Relaxed surfaces of Ca4Sb3Bi (P3m1)

Miller indices refer to the conventional cell with roughly a = 4.9 Å, c = 12.5 Å. A slab's termination, or an adsorbate's site, needn't be the most stable one. Unless it was free, the lattice is the bulk crystal's, which may come from another functional.

A (10-10) slab (3 Bi, 12 Ca and 9 Sb atoms), relaxed in r2SCAN with the first 14 atoms held:
24
Lattice="4.9369 0 0 0 12.4219 0 0 0 29.2715" pbc="T T F"
Ca 0 3.068 11.785
Sb 0 7.751 11.785
Bi 0 10.775 11.785
Sb 2.468 1.583 13.211
Sb 2.468 4.519 13.211
Ca 2.468 9.208 13.211
Ca 0 6.148 14.636
Ca 0 12.413 14.636
Ca 2.468 3.068 16.061
Sb 2.468 7.751 16.061
Bi 2.468 10.775 16.061
Sb 0 1.583 17.486
Sb 0 4.519 17.486
Ca 0 9.208 17.486
Ca 2.468 3.077 7.925
Sb 0 1.544 8.96
Sb 0 4.591 8.966
Ca 2.468 6.159 10.528
Ca 2.468 12.413 10.489
Ca 2.468 6.135 18.749
Ca 2.468 12.407 18.78
Sb 0 7.69 20.302
Bi 0 10.823 20.385
Ca 2.468 9.182 21.383

A (01-11) slab (6 Bi, 24 Ca and 18 Sb atoms), relaxed in r2SCAN with the first 18 atoms held:
48
Lattice="9.8738 0 0 -2.4684 13.1371 0 0 0 27.1481" pbc="T T F"
Ca 2.468 1.383 11.553
Ca 7.405 1.383 11.553
Ca 0 4.756 11.899
Ca 4.937 4.756 11.899
Sb 2.468 6.592 12.774
Sb 7.405 6.592 12.774
Bi 0 0.298 13.434
Bi 4.937 0.298 13.434
Ca 0 8.596 13.592
Ca 4.937 8.596 13.592
Sb 2.468 3.816 13.73
Sb 7.405 3.816 13.73
Sb 2.468 10.576 14.418
Sb 7.405 10.576 14.418
Ca 0 12.417 15.291
Ca 4.937 12.417 15.291
Ca 0 2.775 15.595
Ca 4.937 2.775 15.595
Ca 7.406 12.916 8.002
Ca 2.513 3.675 8.168
Ca 7.359 3.672 8.169
Sb 0 5.413 8.716
Sb 4.936 5.424 8.777
Bi 0.147 12.057 9.296
Bi 4.788 12.074 9.291
Sb 0 2.495 9.556
Sb 4.935 2.465 9.586
Ca 2.48 7.349 9.718
Ca 7.394 7.336 9.718
Sb -0.017 9.234 10.287
Sb 4.955 9.255 10.293
Ca 2.472 11.046 11.213
Ca 7.404 11.055 11.241
Ca 7.407 6.143 15.912
Ca 2.465 6.096 16.008
Sb -0.014 7.918 16.882
Sb 4.951 7.948 16.893
Ca 2.449 9.837 17.476
Ca 7.424 9.855 17.471
Bi 7.406 1.635 17.631
Bi 2.469 1.697 17.668
Sb 0.044 5.16 17.778
Sb 4.893 5.184 17.773
Sb 0.001 11.757 18.409
Sb 4.936 11.759 18.472
Ca 0.04 0.357 19.046
Ca 4.898 0.355 19.046
Ca 7.403 4.396 19.188

A (10-11) slab (6 Bi, 24 Ca and 18 Sb atoms), relaxed in r2SCAN with the first 18 atoms held:
48
Lattice="9.8738 0 0 2.4684 13.1371 0 0 0 27.1481" pbc="T T F"
Ca 2.468 4.422 11.553
Ca 7.405 4.422 11.553
Ca 4.937 1.046 11.898
Ca 9.874 1.046 11.898
Sb 4.937 12.315 12.762
Sb 9.874 12.315 12.762
Sb 4.937 5.474 13.422
Sb 9.874 5.474 13.422
Ca 2.468 10.346 13.592
Ca 7.405 10.346 13.592
Sb 2.468 1.954 13.718
Sb 7.405 1.954 13.718
Bi 4.937 8.333 14.406
Bi 9.874 8.333 14.406
Ca 2.468 6.388 15.244
Ca 7.405 6.388 15.244
Ca 4.937 3.03 15.595
Ca 9.874 3.03 15.595
Ca 9.877 6.002 8.017
Ca 2.519 2.138 8.155
Ca 7.353 2.145 8.156
Sb 9.873 0.385 8.689
Sb 4.936 0.358 8.758
Sb 2.513 6.838 9.38
Sb 7.361 6.812 9.374
Sb 4.934 3.298 9.588
Sb 9.875 3.283 9.558
Ca 4.946 11.623 9.678
Ca 9.865 11.639 9.68
Bi 2.457 9.7 10.229
Bi 7.417 9.676 10.215
Ca 4.943 7.746 11.123
Ca 9.869 7.799 11.227
Ca 9.877 12.769 15.901
Ca 4.932 12.824 16
Sb 7.417 10.942 16.89
Sb 2.455 10.961 16.888
Ca 4.931 9.072 17.503
Ca 9.88 9.053 17.499
Sb 2.472 4.141 17.553
Sb 7.405 4.158 17.594
Sb 4.892 0.574 17.754
Sb 9.918 0.591 17.759
Bi 2.471 7.146 18.473
Bi 7.407 7.11 18.555
Ca 4.881 5.275 19.018
Ca 9.934 5.27 19.016
Ca 7.403 1.434 19.105

A (01-12) slab (6 Bi, 24 Ca and 18 Sb atoms), relaxed in r2SCAN with the first 18 atoms held:
48
Lattice="9.8738 0 0 0 15.0806 0 0 0 25.5852" pbc="T T F"
Sb 2.468 5.344 11.032
Sb 7.405 5.344 11.032
Bi 0 1.875 11.689
Bi 4.937 1.875 11.689
Ca 2.468 8.184 12.537
Ca 7.405 8.184 12.537
Sb 0 10.187 12.889
Sb 4.937 10.187 12.889
Ca 0 4.842 13.108
Ca 4.937 4.842 13.108
Ca 2.468 12.337 13.139
Ca 7.405 12.337 13.139
Sb 0 14.466 13.404
Sb 4.937 14.466 13.404
Ca 2.468 1.393 13.752
Ca 7.405 1.393 13.752
Sb 0 7.768 14.553
Sb 4.937 7.768 14.553
Sb 0.012 1.137 7.725
Bi 2.471 14.547 7.689
Bi 7.38 14.623 7.713
Sb 7.396 8.523 9.224
Ca 9.668 6.404 9.313
Ca 5.127 6.442 9.363
Sb 2.454 7.926 9.369
Sb 7.411 12.227 9.604
Ca 2.369 2.232 9.681
Ca 7.502 2.292 9.735
Ca 0.072 10.236 9.706
Ca 4.851 10.243 9.706
Sb 2.458 12.321 9.771
Ca 9.828 14.127 10.235
Ca 4.966 14.167 10.155
Bi 2.473 4.451 15.264
Bi 7.386 4.19 15.488
Ca 0.101 10.6 16.054
Ca 4.834 10.598 16.057
Ca 7.405 7.258 16.297
Ca 2.469 7.441 16.425
Sb 7.402 12.108 16.471
Sb 2.469 12.642 16.543
Ca 5.242 14.327 16.53
Ca 9.565 14.324 16.521
Ca 0.296 2.95 16.881
Ca 4.629 2.959 16.921
Sb 2.467 0.733 17.039
Sb 7.401 1.596 17.081
Sb 2.466 10.099 18.01
